Relaxed structures from a DFT study of these cases:
- a Si dangling bond (backed by two Ge and one Si) with added S near the interface of HfO2/SiO2 on Si0.75Ge0.25(001) strained to Si
- a Si dangling bond (backed by two Ge and one Si) near the interface of HfO2/SiO2 on Si0.75Ge0.25(001) strained to Si

They can include metastable forms and reference structures, such as a clean host or a free molecule. Learned potentials proposed many of the starting structures, and made any amorphous part.

A periodic cell (Ge22H3Hf33O130SSi100, charge +1), relaxed in r2SCAN:
289
Lattice="10.8885 0 0 0 10.8885 0 1.0626 -0.3853 38.1647" pbc="T T T"
O 2.802 2.792 0.119
O 8.27 8.197 0.124
Si 4.023 3.877 0.209
Si 9.482 9.282 0.184
Si 1.577 1.748 0.334
Si 2.002 7.07 0.269
Si 4.058 9.425 0.269
Si 7.13 7.077 0.363
Si 7.415 1.689 0.482
Si 9.171 3.337 0.68
Ge 2.827 0.072 1.548
Si 0.263 8.159 1.489
Si 5.651 2.753 1.575
Si 3.075 5.521 1.624
Ge 5.556 8.232 1.647
Si 8.532 0.023 1.659
Ge 8.345 5.625 1.776
Ge 0.125 2.652 1.926
Si 4.303 1.369 2.952
Si 7.041 3.982 3.037
Ge 1.601 4.228 3.021
Si 1.561 9.501 2.976
Ge 7.035 9.601 2.998
Si 4.371 6.782 3.1
Si 9.893 6.885 3.056
Si 9.788 1.186 3.26
Si 5.634 0.04 4.388
Ge 2.968 2.74 4.378
Si 5.77 5.452 4.436
Si 2.958 8.174 4.377
Ge 8.432 8.195 4.413
Si 8.409 2.665 4.459
Si 0.245 5.505 4.469
Si 0.32 10.779 4.524
Si 1.627 1.359 5.82
Si 6.998 1.355 5.777
Si 4.354 4.099 5.753
Si 9.771 4.088 5.798
Si 1.616 6.848 5.781
Si 7.083 6.81 5.831
Si 4.315 9.536 5.779
Si 9.79 9.512 5.846
Si 3 0.03 7.181
Ge 8.395 0.01 7.169
Si 0.249 2.723 7.174
Ge 5.65 2.712 7.164
Ge 2.987 5.475 7.15
Si 8.445 5.458 7.19
Ge 0.224 8.12 7.213
Si 5.689 8.178 7.17
Si 1.604 4.096 8.541
Si 4.327 1.359 8.599
Si 9.774 1.374 8.554
Ge 7.035 4.111 8.562
Si 4.359 6.814 8.564
Si 9.759 6.776 8.626
Si 7.046 9.519 8.57
Ge 1.607 9.56 8.565
Si 5.726 0.014 9.94
Si 11.07 -0.006 9.931
Si 2.984 2.781 9.914
Ge 8.392 2.696 9.974
Si 11.144 5.426 9.956
Si 5.669 5.46 9.964
Ge 2.997 8.166 9.974
Si 8.395 8.17 9.959
Si 1.586 1.389 11.149
Si 9.742 4.104 11.302
Si 1.594 6.793 11.339
Si 7.019 6.821 11.308
Si 4.408 9.554 11.302
Si 7.031 1.33 11.409
Si 4.341 4.103 11.372
Si 9.726 9.533 11.368
Ge 2.992 0.098 12.524
Ge 11.085 2.645 12.564
Si 3.005 5.521 12.717
Ge 8.37 5.466 12.711
Si 11.126 8.165 12.694
Si 8.362 -0.037 12.813
Si 5.69 2.718 12.776
Ge 5.711 8.182 12.764
Ge 1.588 4.063 13.898
Si 1.673 9.585 13.884
Si 4.315 1.322 14.097
Si 9.791 1.307 14.08
Si 9.773 6.84 14.098
Si 7.011 4.092 14.173
Si 4.259 6.904 14.196
Ge 7.057 9.514 14.366
Si 2.66 2.492 15.247
Si 0.565 0.159 15.309
Si 8.733 2.955 15.338
Si 10.946 5.2 15.254
Si 3.277 8.758 15.373
Si 5.077 10.406 15.422
Si 5.856 5.747 15.459
Si 8.273 7.823 15.64
O 1.591 1.357 15.744
O 9.843 4.086 15.807
O 7.086 6.735 15.888
H 0.831 5.807 16.356
O 3.071 3.3 16.588
O 8.19 2.178 16.667
O 11.2 10.223 16.706
H 5.322 -0.05 16.827
O 2.485 8.633 16.834
O 5.114 5.409 16.868
O 8.913 8.073 17.13
Si 1.283 9.346 17.692
O 6.481 3.554 18.02
Si 2.596 3.373 18.135
Si 7.859 2.711 18.164
O 1.07 3.966 18.241
O 10.036 5.897 18.152
Si 5.317 4.647 18.275
Si 9.793 7.485 18.373
O 11.228 8.232 18.388
O 2.685 1.891 18.746
O 9.227 3.458 18.657
O 3.832 4.213 18.796
Si 10.503 4.481 18.816
O 1.965 10.257 18.839
O 7.429 1.503 19.121
O 5.952 5.57 19.443
Si 2.06 0.75 19.688
O 9.002 7.724 19.793
O 11.443 1.269 20.039
O 6.651 10.069 20.133
Si 7.516 0.544 20.408
O 10.72 4.737 20.384
O 9.114 0.258 20.586
O 2.916 0.564 21.038
Si 6.371 5.186 20.964
Si 10.376 1.03 21.205
O 7.814 4.529 21.238
Si 9.181 7.987 21.388
Hf 5.979 8.801 21.465
O 5.263 4.155 21.587
O 6.361 6.659 21.665
O 10.346 8.958 21.741
O 7.06 1.209 21.799
O 3.231 5.754 21.817
O 10.013 2.415 22.048
Hf 9.699 4.462 21.988
O 4.128 8.229 22.04
O 9.307 6.579 22.244
O 7.837 8.567 22.207
O 2.829 3.138 22.318
Si 3.867 4.361 22.344
O 1.528 7.696 22.302
O 11.031 0.282 22.487
Si 2.991 7.182 22.523
O 5.373 10.275 22.728
Hf 3.124 1.033 22.948
O 11.27 4.815 23.302
Hf 0.673 9.233 23.277
O 2.564 9.952 23.447
Hf 7.558 6.634 23.487
Hf 6.556 0.85 23.686
O 4.88 1.958 23.735
O 1.566 1.816 23.892
O 3.818 4.595 24.003
O 6.446 5.006 23.976
Hf 10.411 1.54 24.104
O 8.836 4.861 24.105
O 8.384 1.984 24.158
O 3.321 7.203 24.2
O 5.856 7.613 24.195
Hf 1.823 3.829 24.328
Hf 4.416 9.19 24.275
O 11.436 7.827 24.812
Hf 10.404 6.031 24.886
O 8.702 7.45 24.943
O 10.606 10.602 24.883
O 6.193 10.147 25.042
Hf 5.013 5.922 25.136
O 3.688 0.342 25.209
Hf 7.479 3.605 25.166
O 10.969 3.074 25.409
O 1.352 5.479 25.624
O 6.555 1.671 25.7
Hf 4.515 2.203 25.87
O 2.689 3.012 26.055
O 5.561 4.012 26.089
Hf 2.128 7.319 26.159
O 3.686 8.775 26.179
O 6.668 6.274 26.481
O 3.732 6.025 26.661
O 8.575 9.764 26.675
O 9.758 5.991 26.762
Hf 6.795 -0.244 26.903
Hf 8.267 7.583 26.934
Hf 10.493 10.421 26.933
O 1.422 0.777 27
O 1.248 9.12 27.018
Hf 2.99 10.478 27.048
O 7.963 3.754 27.064
O 9.89 1.452 27.185
Hf 0.904 2.716 27.302
O 4.656 0.897 27.507
O 6.456 8.821 27.706
Hf 6.474 4.914 28.043
O 1.91 6.903 28.222
O 9.942 7.938 28.174
O 7.23 1.128 28.347
O 10.354 3.908 28.361
Hf 8.84 2.491 28.526
O 2.202 3.794 28.47
O 4.866 3.669 28.613
Hf 3.346 5.472 28.638
O 7.992 6.162 28.705
Hf 9.923 5.851 28.895
O 5.188 6.393 29.002
O 2.734 9.722 29.013
O 10.586 10.33 29.022
Hf 11.689 8.509 29.122
Hf 5.559 1.874 29.35
O 0.889 1.865 29.503
Hf 5.72 8.336 29.529
O 7.258 3.462 29.56
O 5.361 10.486 29.815
O 3.69 1.506 30.057
Hf 2.323 2.971 30.342
O 11.03 6.934 30.271
O 9.234 1.872 30.428
O 2.871 5.118 30.53
O 7.345 8.213 30.498
Hf 10.86 0.488 30.727
Hf 3.553 10.365 30.668
O 9.494 4.651 30.905
O 4.354 8.476 31.04
O 0.889 9.358 31.036
O 5.816 2.489 31.398
Hf 7.889 3.235 31.539
O 1.903 0.858 31.762
O 1.029 3.69 31.8
Si 10.543 4.487 32.111
Si 7.665 8.41 32.067
O 3.47 3.384 32.22
O 7.043 4.916 32.254
Hf 11.115 7.858 32.272
O 9.843 0.081 32.423
O 2.342 7.215 32.41
O 9.121 7.847 32.357
O 7.412 9.957 32.445
Hf 2.477 5.187 32.592
Si 4.792 2.596 32.664
O 7.773 1.71 32.802
O 11.187 5.803 32.782
O 6.446 7.596 32.874
O 3.162 9.844 32.872
Si 8.369 0.241 33.054
O 4.211 1.126 33.069
O 4.672 5.945 33.072
Hf 4.008 7.96 33.088
Si 2.697 0.484 33.151
O 9.753 3.527 33.205
Si 6.318 5.949 33.225
O 5.4 3.311 34.006
O 11.164 8.708 34.079
O 1.864 0.819 34.467
O 2.409 5.175 34.568
O 8.227 0.044 34.683
O 7.089 5.894 34.667
Si 9.923 3.427 34.862
O 3.384 7.608 34.962
O 11.445 2.917 35.304
O 9.52 4.916 35.321
O 9.224 7.475 35.42
O 3.451 2.537 35.522
O 8.769 2.481 35.464
Si 5.079 2.786 35.521
Si 10.736 8.123 35.504
Si 1.907 1.985 35.599
Si 8.416 6.08 35.587
Si 2.419 6.437 35.57
Si 7.772 1.21 35.692
O 6.164 1.557 35.684
O 11.795 6.957 35.878
O 5.419 3.78 36.78
O 10.82 9.203 36.761
O 2.854 5.874 37.044
O 1.8 1.3 37.078
O 7.811 6.008 37.11
O 8.101 0.685 37.191
H 5.792 9.605 37.237
S 10.695 4.777 38.014
O 4.025 7.925 37.968

A periodic cell (Ge22H3Hf33O130SSi100, charge -1), relaxed in r2SCAN:
289
Lattice="10.8885 0 0 0 10.8885 0 1.0626 -0.3853 38.1647" pbc="T T T"
O 2.799 2.769 0.091
Si 4.01 3.858 0.223
O 8.292 8.132 0.151
Si 9.449 9.274 0.208
Si 1.537 1.76 0.297
Si 1.981 7.089 0.284
Si 4.056 9.425 0.313
Si 7.209 6.945 0.378
Si 7.482 1.817 0.494
Si 9.111 3.604 0.498
Si 0.211 8.134 1.504
Ge 2.781 0.082 1.554
Si 8.482 0.055 1.644
Si 5.641 2.774 1.618
Si 3.03 5.511 1.628
Ge 5.575 8.156 1.609
Ge 10.902 2.736 1.771
Ge 8.244 5.371 1.792
Si 4.256 1.381 2.95
Ge 1.517 4.202 2.984
Si 9.77 6.786 2.971
Si 1.486 9.522 2.974
Ge 6.987 9.602 2.964
Si 4.304 6.802 3.103
Si 9.732 1.282 3.196
Si 6.854 4.081 3.175
Si 5.58 0.034 4.372
Ge 2.896 2.745 4.364
Si 8.309 2.706 4.443
Si 0.17 5.499 4.435
Si 2.882 8.196 4.368
Ge 8.372 8.162 4.356
Si 5.596 5.472 4.537
Si 0.224 10.832 4.486
Si 1.556 1.367 5.808
Si 6.941 1.356 5.763
Si 4.212 4.105 5.808
Si 9.702 4.093 5.786
Si 1.536 6.847 5.756
Si 7.008 6.829 5.829
Si 4.253 9.544 5.772
Si 9.708 9.513 5.792
Si 2.935 0.041 7.171
Ge 8.322 -0.001 7.151
Ge 5.578 2.712 7.152
Si 11.065 2.729 7.168
Ge 2.865 5.481 7.181
Si 8.377 5.471 7.178
Ge 11.039 8.138 7.179
Si 5.625 8.193 7.174
Si 9.705 1.367 8.537
Ge 6.968 4.115 8.547
Ge 1.54 9.563 8.548
Si 4.262 1.366 8.597
Si 1.506 4.101 8.565
Si 4.285 6.818 8.556
Si 9.693 6.793 8.611
Si 6.976 9.531 8.575
Si 5.66 0.025 9.947
Si 11.008 -0.001 9.92
Si 2.917 2.79 9.913
Ge 8.329 2.698 9.961
Si 11.062 5.443 9.967
Si 5.603 5.465 9.954
Ge 2.933 8.175 9.967
Si 8.332 8.179 9.956
Si 1.524 1.391 11.146
Si 9.671 4.107 11.303
Si 1.534 6.803 11.34
Si 6.957 6.823 11.302
Si 4.343 9.558 11.303
Si 6.974 1.34 11.41
Si 4.281 4.11 11.369
Si 9.668 9.54 11.364
Ge 2.929 0.103 12.524
Ge 11.03 2.654 12.563
Si 2.95 5.53 12.718
Ge 8.304 5.469 12.711
Si 11.07 8.178 12.695
Si 8.311 -0.027 12.812
Si 5.633 2.728 12.777
Ge 5.655 8.185 12.764
Ge 1.54 4.067 13.903
Si 1.619 9.591 13.896
Si 4.261 1.326 14.091
Si 9.744 1.312 14.085
Si 9.719 6.843 14.092
Si 6.957 4.095 14.182
Si 4.212 6.904 14.205
Ge 7.011 9.517 14.365
Si 10.894 5.207 15.248
Si 0.522 0.172 15.323
Si 2.62 2.499 15.252
Si 8.687 2.961 15.341
Si 3.235 8.764 15.371
Si 5.03 10.412 15.415
Si 5.816 5.753 15.47
Si 8.234 7.826 15.644
O 1.545 1.374 15.762
O 9.791 4.098 15.815
O 7.042 6.745 15.906
H 0.773 5.818 16.354
O 3.056 3.295 16.598
O 8.16 2.186 16.682
O 11.169 10.244 16.732
H 5.266 -0.043 16.824
O 2.455 8.648 16.844
O 5.097 5.407 16.893
O 8.886 8.063 17.138
Si 1.259 9.362 17.704
Si 2.587 3.37 18.145
O 6.469 3.552 18.062
Si 7.85 2.712 18.183
O 1.062 3.967 18.248
O 10.024 5.9 18.18
Si 5.307 4.652 18.299
Si 9.774 7.49 18.381
O 11.206 8.243 18.397
O 9.223 3.458 18.667
O 2.68 1.892 18.765
O 3.821 4.212 18.814
Si 10.498 4.481 18.831
O 1.949 10.261 18.859
O 7.437 1.498 19.14
O 5.946 5.578 19.464
Si 2.063 0.75 19.713
O 8.992 7.738 19.805
O 0.564 1.275 20.073
O 6.665 10.068 20.158
Si 7.528 0.544 20.431
O 10.73 4.727 20.398
O 9.126 0.259 20.604
Si 6.398 5.191 20.978
O 2.928 0.561 21.057
Si 10.384 1.031 21.238
O 7.841 4.525 21.233
Si 9.201 7.992 21.4
Hf 6.004 8.801 21.5
O 5.293 4.159 21.603
O 6.404 6.665 21.677
O 10.383 8.946 21.741
O 7.077 1.209 21.822
O 3.257 5.753 21.829
Hf 9.721 4.461 22.014
O 4.15 8.224 22.024
O 10.03 2.417 22.075
O 9.324 6.578 22.244
O 7.87 8.581 22.235
O 2.869 3.133 22.337
O 1.555 7.69 22.318
Si 3.898 4.363 22.363
O 11.026 0.271 22.517
Si 3.021 7.183 22.535
O 5.386 10.283 22.752
Hf 3.164 1.027 22.974
O 11.303 4.81 23.315
Hf 0.696 9.225 23.298
Hf 7.596 6.643 23.514
O 2.585 9.945 23.458
Hf 6.587 0.849 23.718
O 4.918 1.964 23.76
O 1.593 1.805 23.895
O 3.847 4.605 24.017
O 6.483 5.011 23.973
Hf 10.44 1.529 24.147
O 8.871 4.864 24.118
O 8.416 1.98 24.176
O 3.361 7.212 24.207
O 5.889 7.624 24.199
Hf 1.855 3.82 24.347
Hf 4.441 9.198 24.306
O 11.474 7.816 24.826
Hf 10.441 6.023 24.917
O 10.637 10.588 24.907
O 8.752 7.455 24.957
Hf 5.055 5.921 25.149
O 6.228 10.148 25.065
O 3.723 0.335 25.207
Hf 7.51 3.606 25.185
O 11.011 3.072 25.428
O 1.396 5.474 25.637
O 6.595 1.668 25.721
Hf 4.557 2.193 25.905
O 2.731 3 26.061
O 5.597 4.007 26.079
Hf 2.168 7.312 26.184
O 3.724 8.771 26.2
O 6.727 6.251 26.471
O 3.775 6.024 26.667
O 8.601 9.774 26.701
O 9.802 5.986 26.783
Hf 6.809 -0.247 26.942
O 1.458 0.77 26.989
Hf 8.312 7.586 26.957
O 1.284 9.112 27.029
Hf 10.521 10.417 26.972
O 8.015 3.748 27.069
Hf 3.015 10.469 27.071
O 9.932 1.452 27.201
Hf 0.949 2.707 27.338
O 4.708 0.86 27.508
O 6.496 8.788 27.691
Hf 6.538 4.901 28.061
O 1.975 6.909 28.242
O 9.981 7.945 28.185
O 7.286 1.136 28.36
O 10.408 3.908 28.366
O 2.265 3.786 28.475
Hf 8.897 2.49 28.574
O 4.936 3.64 28.588
Hf 3.397 5.468 28.662
O 8.026 6.188 28.712
Hf 9.955 5.837 28.942
O 5.256 6.357 28.999
O 2.748 9.749 29.025
O 10.634 10.334 29.041
Hf 0.836 8.507 29.151
Hf 5.639 1.897 29.391
O 0.951 1.848 29.492
Hf 5.803 8.303 29.534
O 7.334 3.479 29.584
O 5.452 10.459 29.795
O 3.765 1.5 30.051
O 11.077 6.919 30.268
O 9.306 1.865 30.448
Hf 2.376 2.954 30.36
O 2.955 5.091 30.54
O 7.437 8.263 30.492
Hf 3.654 10.355 30.652
Hf 10.921 0.475 30.771
O 9.548 4.668 30.878
O 4.379 8.421 30.956
O 0.883 9.336 31.059
O 5.864 2.539 31.397
Hf 7.984 3.235 31.633
O 1.964 0.841 31.771
O 1.062 3.689 31.757
Si 10.561 4.451 32.127
Si 7.706 8.382 32.082
O 3.486 3.347 32.241
O 7.097 4.909 32.307
Hf 11.138 7.828 32.31
O 9.867 0.056 32.421
O 2.364 7.191 32.387
O 9.14 7.766 32.369
O 7.463 9.906 32.533
Hf 2.488 5.156 32.615
Si 4.84 2.597 32.67
O 7.764 1.649 32.779
O 11.232 5.773 32.774
O 6.431 7.567 32.794
O 3.275 9.809 32.766
O 4.307 1.09 33.003
O 4.677 5.905 33.042
Si 8.412 0.218 33.103
Si 2.804 0.43 33.133
Hf 4.045 7.915 33.054
O 9.746 3.483 33.151
Si 6.319 5.937 33.238
O 5.436 3.319 34.004
O 11.141 8.733 34.073
O 2.076 0.581 34.521
O 2.428 5.204 34.574
O 8.307 0.075 34.728
O 6.982 6.017 34.717
O 11.562 2.661 34.814
O 3.414 7.623 34.918
Si 10.058 3.484 35.022
O 9.401 5.006 34.962
O 9.198 7.531 35.423
Si 1.956 1.882 35.513
O 3.491 2.492 35.456
O 8.804 2.534 35.454
Si 5.107 2.772 35.523
Si 8.399 6.115 35.536
Si 10.714 8.156 35.514
Si 2.433 6.476 35.568
Si 7.834 1.265 35.718
O 6.212 1.565 35.653
O 11.814 7.013 35.838
O 5.417 3.765 36.788
O 10.79 9.213 36.782
O 1.831 1.238 37.008
S 11.038 4.157 37.027
O 2.88 5.932 37.032
O 7.918 5.923 37.086
O 8.103 0.765 37.228
H 5.774 9.623 37.277
O 3.985 7.963 38.006

A periodic cell (Ge22H3Hf33O130SSi100, net moment 1 μB), relaxed in r2SCAN:
289
Lattice="10.8885 0 0 0 10.8885 0 1.0626 -0.3853 38.1647" pbc="T T T"
O 2.846 2.777 0.083
O 8.248 8.219 0.095
Si 4.043 3.882 0.212
Si 9.465 9.292 0.191
Si 1.646 1.707 0.337
Si 1.993 7.076 0.287
Si 4.073 9.404 0.28
Si 9.3 3.117 0.359
Si 7.144 7.073 0.396
Si 7.439 1.72 0.468
Si 0.248 8.171 1.493
Ge 2.872 0.059 1.556
Si 5.677 2.783 1.572
Si 3.06 5.516 1.628
Si 8.515 0.036 1.652
Ge 5.551 8.214 1.655
Ge 0.128 2.609 1.84
Ge 8.328 5.618 1.79
Si 4.311 1.405 2.944
Si 7.034 4.044 3.034
Ge 1.543 4.218 2.979
Si 1.55 9.522 2.972
Ge 7.016 9.617 2.991
Si 4.347 6.785 3.11
Si 9.848 6.913 3.053
Si 9.779 1.213 3.228
Si 5.624 0.065 4.382
Si 8.397 2.696 4.422
Ge 2.937 2.76 4.355
Si 0.217 5.523 4.442
Si 5.739 5.453 4.444
Si 2.936 8.19 4.373
Ge 8.407 8.222 4.421
Si 0.298 10.803 4.511
Si 4.316 4.116 5.749
Si 1.61 1.376 5.808
Si 7.002 1.38 5.758
Si 9.754 4.103 5.781
Si 7.056 6.825 5.825
Si 1.594 6.853 5.767
Si 9.773 9.535 5.842
Si 4.301 9.555 5.768
Ge 5.633 2.724 7.144
Ge 2.959 5.486 7.147
Si 2.983 0.047 7.171
Ge 8.381 0.033 7.164
Si 0.232 2.741 7.162
Si 8.427 5.474 7.176
Ge 0.206 8.131 7.2
Si 5.673 8.197 7.164
Si 9.759 1.394 8.548
Si 1.581 4.111 8.538
Ge 7.014 4.125 8.547
Si 4.314 1.374 8.587
Si 4.338 6.83 8.554
Si 9.741 6.79 8.616
Si 7.03 9.539 8.562
Ge 1.589 9.573 8.553
Si 5.71 0.03 9.935
Si 11.055 0.009 9.92
Si 2.969 2.796 9.904
Si 8.379 8.187 9.949
Ge 8.373 2.714 9.965
Si 11.124 5.442 9.952
Si 5.651 5.476 9.952
Ge 2.98 8.181 9.966
Si 1.573 1.402 11.142
Si 9.725 4.119 11.297
Si 1.578 6.809 11.334
Si 7.003 6.835 11.298
Si 4.392 9.568 11.296
Si 7.016 1.346 11.403
Si 4.326 4.117 11.363
Si 9.711 9.548 11.36
Ge 2.976 0.111 12.519
Ge 11.072 2.659 12.557
Si 2.99 5.534 12.712
Ge 8.354 5.482 12.703
Si 11.11 8.181 12.689
Si 8.349 -0.022 12.807
Si 5.674 2.733 12.77
Ge 5.696 8.193 12.758
Ge 1.575 4.075 13.897
Si 1.66 9.598 13.882
Si 4.301 1.335 14.091
Si 9.779 1.32 14.076
Si 9.758 6.854 14.093
Si 6.999 4.106 14.165
Si 4.248 6.913 14.194
Ge 7.045 9.526 14.36
Si 2.649 2.502 15.243
Si 10.93 5.213 15.247
Si 0.554 0.173 15.307
Si 8.72 2.97 15.331
Si 3.266 8.769 15.366
Si 5.064 10.418 15.415
Si 5.849 5.757 15.456
Si 8.26 7.835 15.637
O 1.579 1.371 15.752
O 9.828 4.101 15.811
O 7.072 6.749 15.897
H 0.81 5.819 16.354
O 3.067 3.303 16.591
O 8.173 2.197 16.664
O 11.19 10.238 16.71
H 5.305 -0.041 16.823
O 2.476 8.644 16.833
O 5.121 5.402 16.873
O 8.901 8.079 17.134
Si 1.275 9.357 17.687
Si 2.59 3.379 18.134
O 6.466 3.539 18.061
Si 7.855 2.711 18.166
O 1.064 3.971 18.243
O 10.03 5.905 18.167
Si 5.311 4.649 18.282
Si 9.786 7.495 18.372
O 11.22 8.245 18.389
O 9.22 3.464 18.661
O 2.68 1.901 18.758
O 3.822 4.223 18.801
Si 10.497 4.485 18.816
O 1.959 10.263 18.841
O 7.453 1.486 19.117
O 5.946 5.575 19.45
Si 2.057 0.753 19.691
O 9 7.735 19.799
O 11.44 1.269 20.049
O 6.654 10.066 20.142
Si 7.52 0.541 20.413
O 10.719 4.731 20.388
O 9.114 0.249 20.611
O 2.914 0.564 21.041
Si 6.375 5.184 20.966
Si 10.379 1.027 21.218
O 7.818 4.526 21.24
Si 9.184 7.987 21.394
Hf 5.984 8.796 21.472
O 5.268 4.153 21.592
O 6.369 6.656 21.672
O 7.055 1.213 21.799
O 3.234 5.752 21.822
O 10.35 8.953 21.755
Hf 9.703 4.459 21.993
O 4.132 8.224 22.04
O 10.018 2.412 22.061
O 9.308 6.576 22.245
O 7.841 8.567 22.217
O 2.835 3.135 22.324
Si 3.872 4.359 22.349
O 1.533 7.692 22.31
O 11.038 0.278 22.498
Si 2.997 7.179 22.529
O 5.378 10.271 22.734
Hf 3.129 1.028 22.952
O 11.276 4.81 23.308
Hf 0.679 9.229 23.288
Hf 7.565 6.631 23.495
O 2.57 9.947 23.451
Hf 6.561 0.847 23.69
O 4.885 1.953 23.741
O 1.573 1.811 23.898
O 3.823 4.594 24.007
O 6.453 5.002 23.978
Hf 10.418 1.534 24.119
O 8.843 4.858 24.111
O 8.391 1.976 24.162
O 3.33 7.201 24.204
O 5.863 7.61 24.201
Hf 1.829 3.824 24.335
Hf 4.422 9.188 24.285
O 11.444 7.82 24.82
Hf 10.411 6.025 24.896
O 10.614 10.595 24.891
O 8.712 7.445 24.951
O 6.203 10.144 25.046
Hf 5.021 5.917 25.142
O 3.697 0.333 25.214
Hf 7.485 3.6 25.172
O 10.978 3.069 25.418
O 1.362 5.474 25.629
O 6.562 1.666 25.702
Hf 4.523 2.193 25.88
O 2.698 3.004 26.059
O 5.569 4.005 26.087
Hf 2.138 7.312 26.169
O 3.696 8.768 26.188
O 6.68 6.264 26.482
O 3.741 6.018 26.664
O 8.583 9.759 26.683
O 9.77 5.985 26.771
Hf 6.8 -0.252 26.911
Hf 8.278 7.577 26.945
Hf 10.501 10.413 26.947
O 1.433 0.769 27.003
O 1.258 9.112 27.026
O 7.974 3.748 27.064
Hf 2.998 10.468 27.061
O 9.9 1.445 27.188
Hf 0.915 2.707 27.316
O 4.67 0.882 27.508
O 6.466 8.811 27.709
Hf 6.487 4.906 28.049
O 1.927 6.899 28.229
O 9.95 7.933 28.183
O 7.242 1.124 28.347
O 10.365 3.903 28.365
Hf 8.853 2.483 28.537
O 2.215 3.784 28.473
O 4.882 3.659 28.609
Hf 3.357 5.462 28.648
O 8.001 6.158 28.709
Hf 9.932 5.842 28.912
O 5.201 6.381 29.003
O 2.743 9.719 29.023
O 10.596 10.324 29.028
Hf 11.698 8.501 29.137
Hf 5.574 1.869 29.361
O 0.897 1.859 29.501
Hf 5.731 8.325 29.537
O 7.276 3.461 29.562
O 5.382 10.482 29.817
O 3.702 1.502 30.048
O 11.046 6.921 30.271
O 9.248 1.864 30.429
Hf 2.33 2.963 30.354
O 2.88 5.106 30.532
O 7.352 8.191 30.505
Hf 10.871 0.479 30.741
Hf 3.576 10.361 30.677
O 9.511 4.642 30.915
O 4.367 8.468 31.037
O 0.886 9.348 31.044
O 5.825 2.494 31.393
Hf 7.902 3.233 31.553
O 1.918 0.849 31.752
O 1.038 3.678 31.81
Si 10.553 4.474 32.132
Si 7.676 8.394 32.075
O 3.479 3.374 32.219
O 7.054 4.915 32.253
O 9.134 7.83 32.349
Hf 11.128 7.849 32.296
O 9.849 0.081 32.429
O 2.357 7.205 32.411
O 7.428 9.945 32.434
Hf 2.489 5.177 32.611
Si 4.805 2.593 32.667
O 7.775 1.695 32.787
O 11.201 5.794 32.789
O 6.46 7.585 32.888
O 3.175 9.836 32.859
O 4.229 1.112 33.041
Si 8.372 0.231 33.064
Si 2.713 0.476 33.147
O 4.686 5.937 33.075
Hf 4.021 7.949 33.103
O 9.759 3.52 33.222
Si 6.334 5.936 33.243
O 5.412 3.314 33.999
O 11.156 8.71 34.082
O 1.878 0.808 34.453
O 2.423 5.179 34.573
O 8.21 0.027 34.683
O 7.108 5.871 34.677
Si 9.931 3.399 34.893
O 3.396 7.602 34.96
O 11.46 2.883 35.308
O 8.762 2.446 35.448
O 9.525 4.886 35.351
O 9.234 7.45 35.407
O 3.455 2.55 35.484
Si 5.084 2.792 35.525
Si 10.733 8.121 35.516
Si 1.93 1.955 35.61
Si 8.428 6.059 35.621
Si 2.425 6.437 35.587
Si 7.755 1.186 35.711
O 6.15 1.548 35.657
O 11.804 6.962 35.861
O 5.432 3.79 36.77
O 10.819 9.204 36.76
O 1.904 1.213 37.053
O 2.857 5.879 37.054
O 7.811 6.01 37.13
O 8.032 0.661 37.208
H 5.801 9.577 37.24
O 4.013 7.929 37.972
S 10.682 4.767 38.121
